Relaxed structures from a DFT study of gaseous InMe2(dmae); name: (2-dimethylaminoethoxo)dimethylindium

They can include metastable forms and fragments. An ion may have rearranged or come apart. Learned potentials proposed many of the starting structures.

The neutral form of InMe2(dmae) (6 C, 16 H, 1 In, 1 N and 1 O atoms, singlet), relaxed in ωB97X-D3(BJ):
25
pbc="F F F"
In 0.135 1.432 0.132
C 0.106 1.751 2.256
H -0.816 1.342 2.695
H 0.97 1.28 2.751
H 0.14 2.828 2.484
C 1.57 2.037 -1.345
H 1.592 3.134 -1.438
H 1.297 1.623 -2.328
H 2.588 1.704 -1.091
O -1.745 1.23 -0.687
C -2.187 -0.084 -0.745
C -1.043 -1.057 -1.059
N 0.067 -0.909 -0.09
C 1.32 -1.455 -0.617
C -0.258 -1.523 1.203
H -2.69 -0.404 0.196
H -2.944 -0.212 -1.546
H -1.388 -2.109 -1.084
H -0.64 -0.803 -2.052
H 1.236 -2.541 -0.812
H 2.13 -1.289 0.108
H 1.582 -0.943 -1.553
H 0.552 -1.326 1.919
H -1.182 -1.088 1.604
H -0.391 -2.616 1.099

The cation of InMe2(dmae) (6 C, 16 H, 1 In, 1 N and 1 O atoms, charge +1, doublet), relaxed in ωB97X-D3(BJ):
25
pbc="F F F"
In 1.226 0.77 0.472
C 0.829 1.054 2.527
H 0.22 0.234 2.933
H 1.774 1.095 3.087
H 0.297 2.003 2.685
C 2.296 1.277 -1.273
H 1.768 2.064 -1.832
H 2.411 0.398 -1.922
H 3.294 1.653 -1.01
O 1.44 -1.587 0.452
C 0.266 -2.236 0.163
C -0.984 -1.371 0.313
N -0.816 -0.046 -0.316
C -1.887 0.869 0.133
C -0.816 -0.139 -1.79
H 0.417 -2.608 -0.88
H 0.206 -3.174 0.752
H -1.859 -1.901 -0.104
H -1.174 -1.214 1.385
H -2.88 0.496 -0.173
H -1.733 1.86 -0.316
H -1.861 0.964 1.227
H -0.684 0.864 -2.217
H 0.016 -0.765 -2.138
H -1.767 -0.561 -2.157

The anion of InMe2(dmae) (6 C, 16 H, 1 In, 1 N and 1 O atoms, charge -1, doublet), relaxed in ωB97X-D3(BJ):
25
pbc="F F F"
In 0.14 2.43 -0.512
C -0.15 2.004 1.65
H -1.08 1.447 1.852
H 0.702 1.404 2.02
H -0.182 2.948 2.223
C 2.086 3.409 -0.881
H 2.17 4.367 -0.34
H 2.239 3.6 -1.956
H 2.894 2.739 -0.533
O 0.437 0.575 -1.475
C -0.611 -0.26 -1.823
C -1.254 -1.04 -0.666
N -0.45 -2.148 -0.142
C -1.23 -2.966 0.765
C 0.772 -1.691 0.511
H -1.446 0.3 -2.309
H -0.273 -1.015 -2.569
H -1.52 -0.325 0.145
H -2.199 -1.478 -1.037
H -1.578 -2.404 1.663
H -0.625 -3.819 1.117
H -2.119 -3.366 0.25
H 1.391 -2.565 0.781
H 1.328 -1.032 -0.168
H 0.557 -1.114 1.437
